Relaxed structures from a DFT study of Al(Me-amd)Cl2 adsorbed on Al/Ni-terminated NiAl(110)

They can include metastable forms and reference structures, such as a clean host or a free molecule. Learned potentials proposed many of the starting structures, and made any amorphous part.

A slab (Al33C4Cl2H9N2Ni32), relaxed in rev-vdW-DF2 with the first 32 atoms held:
82
Lattice="9.9787 0 0 -3.3262 9.408 0 0 0 25" pbc="T T F"
Ni 0 0 6
Al 2.495 0 6
Ni 4.989 0 6
Al 7.484 0 6
Al -0.832 2.352 6
Ni 1.663 2.352 6
Al 4.158 2.352 6
Ni 6.652 2.352 6
Ni -1.663 4.704 6
Al 0.832 4.704 6
Ni 3.326 4.704 6
Al 5.821 4.704 6
Al -2.495 7.056 6
Ni 0 7.056 6
Al 2.495 7.056 6
Ni 4.989 7.056 6
Al 0.832 1.176 8.037
Ni 3.326 1.176 8.037
Al 5.821 1.176 8.037
Ni 8.316 1.176 8.037
Ni 0 3.528 8.037
Al 2.495 3.528 8.037
Ni 4.989 3.528 8.037
Al 7.484 3.528 8.037
Al -0.832 5.88 8.037
Ni 1.663 5.88 8.037
Al 4.158 5.88 8.037
Ni 6.653 5.88 8.037
Ni -1.663 8.232 8.037
Al 0.832 8.232 8.037
Ni 3.326 8.232 8.037
Al 5.821 8.232 8.037
Ni 4.996 0.007 10.041
Al 7.495 0.006 10.031
Ni 1.681 2.359 10.044
Ni 6.657 2.358 10.038
Ni -1.656 4.704 10.038
Al 0.84 4.691 10.039
Al 5.84 4.723 10.023
Ni -0.01 7.038 10.014
Ni -3.323 9.406 10.023
Al -0.833 9.39 10.034
Al 4.163 2.348 10.053
Al -0.818 2.351 10.051
Al 2.492 7.04 10.052
Ni 4.976 7.036 10.06
Al 7.482 7.053 10.057
Ni 3.353 4.696 10.157
Ni 3.321 1.132 11.931
Ni 5.083 3.531 11.939
Ni 1.634 5.84 11.939
Ni 3.352 8.248 11.919
Ni 8.33 1.16 11.958
Ni 0.034 3.527 11.978
Ni 6.651 5.872 11.98
Ni -1.651 8.224 11.976
Al 0.838 1.164 12.137
Al 0.839 8.198 12.115
Al 5.843 8.223 12.134
Al 5.836 1.161 12.232
Al 7.526 3.509 12.155
Al -0.83 5.873 12.173
Al 2.536 3.488 12.335
Al 4.143 5.853 12.406
Al 4.953 3.302 14.228
N 3.47 5.895 14.343
H 4.176 7.872 14.397
N 2.977 3.629 14.492
H 2.495 1.605 14.761
Cl 5.358 1.173 14.867
C 2.858 4.925 14.987
C 3.568 7.198 15.017
H 2.586 7.68 15.137
C 2.253 2.568 15.231
H 1.163 2.71 15.168
Cl 5.953 4.392 15.813
H 4.058 7.088 15.996
H 1.111 4.621 16.183
C 2.071 5.153 16.238
H 2.563 2.521 16.286
H 1.872 6.212 16.415
H 2.622 4.753 17.106

A slab (Al33C4Cl2H9N2Ni32), relaxed in rev-vdW-DF2 with the first 32 atoms held:
82
Lattice="9.9787 0 0 -3.3262 9.408 0 0 0 25" pbc="T T F"
Ni 0 0 6
Al 2.495 0 6
Ni 4.989 0 6
Al 7.484 0 6
Al -0.832 2.352 6
Ni 1.663 2.352 6
Al 4.158 2.352 6
Ni 6.652 2.352 6
Ni -1.663 4.704 6
Al 0.832 4.704 6
Ni 3.326 4.704 6
Al 5.821 4.704 6
Al -2.495 7.056 6
Ni 0 7.056 6
Al 2.495 7.056 6
Ni 4.989 7.056 6
Al 0.832 1.176 8.037
Ni 3.326 1.176 8.037
Al 5.821 1.176 8.037
Ni 8.316 1.176 8.037
Ni 0 3.528 8.037
Al 2.495 3.528 8.037
Ni 4.989 3.528 8.037
Al 7.484 3.528 8.037
Al -0.832 5.88 8.037
Ni 1.663 5.88 8.037
Al 4.158 5.88 8.037
Ni 6.653 5.88 8.037
Ni -1.663 8.232 8.037
Al 0.832 8.232 8.037
Ni 3.326 8.232 8.037
Al 5.821 8.232 8.037
Ni 0.003 0 10.02
Al 7.487 0.007 10.049
Ni 1.66 2.343 10.021
Al 9.139 2.348 10.044
Al 4.156 2.355 10.045
Ni 6.648 2.353 10.021
Al 0.822 4.693 10.046
Ni 3.322 4.73 10.048
Al 5.822 4.699 10.042
Al -2.49 7.056 10.047
Al 2.496 7.072 10.034
Ni 4.98 7.05 10.038
Al -0.828 9.404 10.05
Ni -1.647 4.724 10.071
Ni 0.003 7.036 10.092
Ni 1.655 9.398 10.056
Ni 6.652 5.877 11.94
Ni 3.328 1.182 11.967
Ni 8.321 1.179 11.981
Ni -0.008 3.499 11.951
Ni 4.992 3.53 11.961
Ni 1.673 5.895 11.951
Ni -1.659 8.22 11.951
Ni 3.332 8.238 11.951
Al 2.491 3.528 12.112
Al 7.481 3.521 12.139
Al 5.826 8.239 12.128
Al 0.836 1.164 12.154
Al 5.829 1.187 12.154
Al 4.17 5.871 12.241
Al 0.822 8.248 12.263
Al -0.804 5.873 12.52
Al 1.841 6.15 14.247
N -1.02 5.773 14.496
H -2.298 7.422 14.649
H 6.815 5.871 14.708
Cl 3.949 5.994 14.981
C -2.244 6.391 15.03
Cl 1.157 8.141 14.983
N 0.929 4.787 15.225
C -0.399 4.888 15.295
H 1.212 2.689 15.465
H 2.673 3.692 15.621
C 1.602 3.646 15.848
H -0.982 2.949 15.941
H -2.22 6.439 16.129
C -1.171 3.996 16.228
H 7.73 4.173 16.161
H 1.488 3.66 16.945
H -0.846 4.11 17.274

A slab (Al33C4Cl2H9N2Ni32), relaxed in rev-vdW-DF2 with the first 32 atoms held:
82
Lattice="9.9787 0 0 -3.3262 9.408 0 0 0 25" pbc="T T F"
Ni 0 0 6
Al 2.495 0 6
Ni 4.989 0 6
Al 7.484 0 6
Al -0.832 2.352 6
Ni 1.663 2.352 6
Al 4.158 2.352 6
Ni 6.652 2.352 6
Ni -1.663 4.704 6
Al 0.832 4.704 6
Ni 3.326 4.704 6
Al 5.821 4.704 6
Al -2.495 7.056 6
Ni 0 7.056 6
Al 2.495 7.056 6
Ni 4.989 7.056 6
Al 0.832 1.176 8.037
Ni 3.326 1.176 8.037
Al 5.821 1.176 8.037
Ni 8.316 1.176 8.037
Ni 0 3.528 8.037
Al 2.495 3.528 8.037
Ni 4.989 3.528 8.037
Al 7.484 3.528 8.037
Al -0.832 5.88 8.037
Ni 1.663 5.88 8.037
Al 4.158 5.88 8.037
Ni 6.653 5.88 8.037
Ni -1.663 8.232 8.037
Al 0.832 8.232 8.037
Ni 3.326 8.232 8.037
Al 5.821 8.232 8.037
Al 2.513 0.018 10.025
Ni 4.996 0 10.038
Ni 6.643 2.335 10.014
Ni -1.658 4.712 10.042
Al 0.842 4.71 10.032
Ni 3.329 4.703 10.023
Al 5.819 4.688 10.035
Ni 0.004 7.062 10.038
Ni 5.006 7.064 10.044
Al 4.166 9.395 10.039
Ni 1.65 2.332 10.06
Al 9.144 2.338 10.05
Al 4.156 2.35 10.056
Al -2.491 7.052 10.052
Al 2.507 7.056 10.051
Ni -3.3 9.401 10.155
Ni 8.288 1.139 11.937
Ni 0.023 3.542 11.919
Ni 6.646 5.84 11.933
Ni -1.572 8.231 11.941
Ni 3.328 1.17 11.977
Ni 5.001 3.521 11.976
Ni 1.677 5.865 11.96
Ni 3.358 8.232 11.978
Al 2.516 3.52 12.131
Al 7.491 3.495 12.116
Al 4.164 5.87 12.138
Al 5.824 1.17 12.173
Al -0.816 5.864 12.231
Al 0.871 8.214 12.157
Al 5.859 8.198 12.333
Al 0.823 1.15 12.405
Al -1.715 7.997 14.231
N 0.181 1.197 14.347
H 1.014 3.121 14.465
N 6.293 8.35 14.499
H 5.787 6.334 14.787
Cl -1.342 5.865 14.872
C 9.516 0.243 14.983
C 0.315 2.491 15.032
H -0.639 3.038 15.078
C 5.548 7.306 15.24
H 4.46 7.457 15.159
Cl -0.691 9.072 15.81
H 0.72 2.351 16.045
C 8.708 0.502 16.215
H 4.432 9.361 16.168
H 8.489 1.565 16.344
H 5.842 7.272 16.3
H 9.252 0.148 17.107

A slab (Al33C4Cl2H9N2Ni32), relaxed in rev-vdW-DF2 with the first 32 atoms held:
82
Lattice="9.9787 0 0 -3.3262 9.408 0 0 0 25" pbc="T T F"
Ni 0 0 6
Al 2.495 0 6
Ni 4.989 0 6
Al 7.484 0 6
Al -0.832 2.352 6
Ni 1.663 2.352 6
Al 4.158 2.352 6
Ni 6.652 2.352 6
Ni -1.663 4.704 6
Al 0.832 4.704 6
Ni 3.326 4.704 6
Al 5.821 4.704 6
Al -2.495 7.056 6
Ni 0 7.056 6
Al 2.495 7.056 6
Ni 4.989 7.056 6
Al 0.832 1.176 8.037
Ni 3.326 1.176 8.037
Al 5.821 1.176 8.037
Ni 8.316 1.176 8.037
Ni 0 3.528 8.037
Al 2.495 3.528 8.037
Ni 4.989 3.528 8.037
Al 7.484 3.528 8.037
Al -0.832 5.88 8.037
Ni 1.663 5.88 8.037
Al 4.158 5.88 8.037
Ni 6.653 5.88 8.037
Ni -1.663 8.232 8.037
Al 0.832 8.232 8.037
Ni 3.326 8.232 8.037
Al 5.821 8.232 8.037
Al 2.495 0.002 10.05
Ni -1.661 4.714 10.02
Al 0.842 4.713 10.042
Ni 3.336 4.709 10.021
Al 5.829 4.697 10.043
Ni 4.99 7.05 10.035
Ni -0.002 7.058 10.02
Al 2.489 7.054 10.048
Al 4.153 9.386 10.026
Ni 0 0.019 10.068
Ni 5.008 0.022 10.059
Ni 1.648 2.344 10.068
Ni 6.643 2.309 10.063
Al -0.83 2.359 10.06
Al 4.156 2.358 10.05
Al 7.481 7.057 10.051
Ni 8.286 1.116 11.954
Ni 3.329 1.186 11.953
Ni 5 3.534 11.959
Ni 0.028 3.572 11.95
Ni 1.664 5.886 11.978
Ni 6.653 5.864 11.977
Ni -1.665 8.237 11.958
Ni 3.317 8.226 11.955
Al 2.518 3.543 12.148
Al 7.505 3.511 12.1
Al 0.821 8.232 12.12
Al -0.833 5.891 12.157
Al 4.156 5.877 12.159
Al 5.826 8.211 12.156
Al 0.824 1.182 12.338
Al 5.809 1.201 12.437
Al 8.125 0.877 14.316
N 6.003 1.122 14.515
Cl 0.585 1.381 14.683
H 1.807 8.641 14.773
H 3.968 0.576 14.962
C 5.003 0.253 15.166
C 6.279 2.307 15.172
N 7.57 2.542 15.188
H 5.259 4.162 15.196
H -0.792 3.849 15.327
H 7.594 4.663 15.345
Cl 4.915 8.511 15.573
H 4.241 2.778 15.672
C 8.153 3.777 15.688
C 5.245 3.209 15.754
H 5.175 0.211 16.253
H 5.467 3.441 16.807
H 8.168 3.772 16.791

A slab (Al33C4Cl2H9N2Ni32), relaxed in rev-vdW-DF2 with the first 32 atoms held:
82
Lattice="9.9787 0 0 -3.3262 9.408 0 0 0 25" pbc="T T F"
Ni 0 0 6
Al 2.495 0 6
Ni 4.989 0 6
Al 7.484 0 6
Al -0.832 2.352 6
Ni 1.663 2.352 6
Al 4.158 2.352 6
Ni 6.652 2.352 6
Ni -1.663 4.704 6
Al 0.832 4.704 6
Ni 3.326 4.704 6
Al 5.821 4.704 6
Al -2.495 7.056 6
Ni 0 7.056 6
Al 2.495 7.056 6
Ni 4.989 7.056 6
Al 0.832 1.176 8.037
Ni 3.326 1.176 8.037
Al 5.821 1.176 8.037
Ni 8.316 1.176 8.037
Ni 0 3.528 8.037
Al 2.495 3.528 8.037
Ni 4.989 3.528 8.037
Al 7.484 3.528 8.037
Al -0.832 5.88 8.037
Ni 1.663 5.88 8.037
Al 4.158 5.88 8.037
Ni 6.653 5.88 8.037
Ni -1.663 8.232 8.037
Al 0.832 8.232 8.037
Ni 3.326 8.232 8.037
Al 5.821 8.232 8.037
Al 4.168 2.346 10.043
Al -0.81 2.367 10.033
Ni 1.671 2.355 10.04
Ni 3.323 4.692 10.021
Al 2.491 7.043 10.044
Al -2.493 7.056 10.043
Ni -0.002 7.056 10.023
Ni 1.659 9.403 10.022
Ni 6.641 9.405 10.05
Al 2.496 0.002 10.051
Ni 6.694 2.373 10.084
Al 0.83 4.707 10.053
Al 5.816 4.699 10.051
Ni 8.299 4.681 10.063
Ni 4.99 7.07 10.054
Al 4.153 9.405 10.051
Ni 6.656 5.875 11.941
Ni 3.309 8.201 11.949
Ni 3.341 1.18 11.979
Ni 8.358 1.208 11.956
Ni 0.003 3.534 11.97
Ni 4.992 3.509 11.955
Ni 1.665 5.875 11.979
Ni -1.663 8.227 11.957
Al 0.851 1.169 12.149
Al 5.838 1.158 12.123
Al -0.825 5.882 12.126
Al 4.157 5.854 12.14
Al 2.503 3.529 12.166
Al 0.829 8.228 12.158
Al 5.822 8.228 12.281
Al 7.477 3.507 12.522
Al 8.468 1.13 14.288
N 7.219 3.629 14.505
H 6.749 5.719 14.692
H -1.509 5.275 14.836
Cl 5.526 8.329 14.8
N 6.739 1.458 15.057
C 7.444 4.958 15.087
C 6.484 2.762 15.218
H 2.818 8.87 15.272
H 4.802 0.624 15.378
Cl 0.01 2.083 15.512
C 5.856 0.452 15.649
H 4.44 2.761 15.786
C 5.386 3.208 16.138
H 5.265 4.295 16.134
H 7.376 4.933 16.184
H 5.943 0.44 16.748
H 5.546 2.857 17.169
